Relaxed structures: P63/mmc Ta2AlC(0001) on P63mc GaN(10-10)

2 cells of Ta2AlC(0001) on 1 of GaN(10-10), with [11-20] along [1-210]; the film is strained by +3.7% and −2.5% in the plane and −0.1% along its normal. The learned potential PET-MAD placed the film on the substrate, for up to three pairs of terminations. DFT then relaxed up to 6 Å on each side of the interface, with the rest of the substrate held and the rest of the film rigid, and the same atoms of each slab alone.

The interface (4 Al, 4 C, 14 Ga, 14 N and 8 Ta atoms), relaxed in r2SCAN+rVV10:
44
Lattice="3.1824 0 0 0 5.1828 0 0 0 44.8" pbc="T T F"
N 0.001 3.224 6.792
Ga 3.181 5.015 7.056
Ga 1.593 2.605 7.596
N 1.591 0.658 7.67
N 1.592 3.223 9.517
Ga 1.59 5.163 9.571
N 3.181 0.646 10.434
Ga 0.001 2.606 10.424
Ga 0 0 12.273
N 0 3.23 12.273
N 1.591 0.639 13.192
Ga 1.591 2.591 13.192
Ga 1.591 0 15.029
N 1.591 3.23 15.029
N 0 0.639 15.948
Ga 0 2.591 15.948
Ga 0 0 17.785
N 0 3.23 17.785
N 1.591 0.639 18.704
Ga 1.591 2.591 18.704
Ga 1.591 0 20.537
N 1.591 3.232 20.539
Ga 0 2.586 21.447
N 0 0.642 21.451
Ga 0 0.013 23.294
N 0 3.252 23.279
N 1.591 0.663 24.176
Ga 1.591 2.655 24.254
Ta 1.591 0.606 26.241
Ta 0 3.256 26.532
C 0 1.455 27.592
C 1.591 4.1 27.681
Ta 1.591 2.298 28.878
Ta 0 4.93 28.885
Al 1.591 0.551 31.108
Al 0 3.142 31.108
Ta 1.592 2.302 33.33
Ta 0.001 4.893 33.33
C 0.002 1.449 34.586
C 1.593 4.04 34.586
Ta 1.592 0.601 35.83
Ta 0.001 3.192 35.83
Al 1.592 2.339 38.044
Al 0.001 4.93 38.044

The strained slab of P63/mmc Ta2AlC(0001) alone (4 Al, 4 C and 8 Ta atoms), relaxed in r2SCAN+rVV10:
16
Lattice="3.1824 0 0 0 5.1828 0 0 0 25.6" pbc="T T F"
Ta 1.586 0.686 7.004
Ta 3.178 3.278 7.004
C 3.177 1.51 8.2
C 1.586 4.102 8.2
Ta 1.586 2.343 9.465
Ta 3.177 4.935 9.465
Al 1.586 0.584 11.696
Al 3.177 3.176 11.696
Ta 1.587 2.335 13.919
Ta 3.178 4.927 13.919
C 3.179 1.483 15.175
C 1.588 4.074 15.175
Ta 1.587 0.634 16.418
Ta 3.178 3.226 16.418
Al 1.587 2.373 18.633
Al 3.178 4.964 18.633

The interface (4 Al, 4 C, 14 Ga, 14 N and 8 Ta atoms), relaxed in r2SCAN+rVV10:
44
Lattice="3.1824 0 0 0 5.1828 0 0 0 44.8" pbc="T T F"
N 0.001 3.224 6.82
Ga 3.181 5.015 7.084
Ga 1.593 2.605 7.624
N 1.591 0.658 7.698
N 1.592 3.223 9.545
Ga 1.59 5.163 9.599
N 3.181 0.646 10.462
Ga 0.001 2.606 10.452
Ga 0 0 12.301
N 0 3.23 12.301
N 1.591 0.639 13.22
Ga 1.591 2.591 13.22
Ga 1.591 0 15.057
N 1.591 3.23 15.057
N 0 0.639 15.976
Ga 0 2.591 15.976
Ga 0 0 17.813
N 0 3.23 17.813
N 1.591 0.639 18.732
Ga 1.591 2.591 18.732
N 1.626 3.235 20.549
Ga 1.603 0.002 20.578
N 0.01 0.642 21.513
Ga 0.038 2.592 21.451
N 0.091 3.248 23.255
Ga 0.008 0.01 23.367
Ga 1.681 2.638 24.237
N 1.586 0.646 24.323
Al 1.502 0.428 26.215
Al 2.95 3.109 26.452
Ta 3.017 4.891 28.499
Ta 1.39 2.272 28.594
C 2.991 1.436 29.797
C 1.416 4.04 29.775
Ta 1.411 0.594 31.037
Ta 3.003 3.199 31.038
Al 1.413 2.369 33.26
Al 3.005 4.96 33.26
Ta 1.415 0.617 35.464
Ta 3.006 3.208 35.464
C 3.006 1.465 36.713
C 1.415 4.056 36.713
Ta 1.411 2.328 37.987
Ta 3.002 4.919 37.987

The strained slab of P63/mmc Ta2AlC(0001) alone (4 Al, 4 C and 8 Ta atoms), relaxed in r2SCAN+rVV10:
16
Lattice="3.1824 0 0 0 5.1828 0 0 0 25.6" pbc="T T F"
Al 1.558 0.5 6.963
Al 3.149 3.091 6.963
Ta 1.557 2.248 9.193
Ta 3.148 4.839 9.193
C 3.148 1.413 10.435
C 1.557 4.004 10.435
Ta 1.558 0.569 11.688
Ta 3.149 3.16 11.688
Al 1.557 2.326 13.906
Al 3.148 4.918 13.906
Ta 1.558 0.574 16.109
Ta 3.149 3.166 16.109
C 3.149 1.422 17.359
C 1.558 4.013 17.359
Ta 1.554 2.285 18.633
Ta 3.146 4.876 18.633
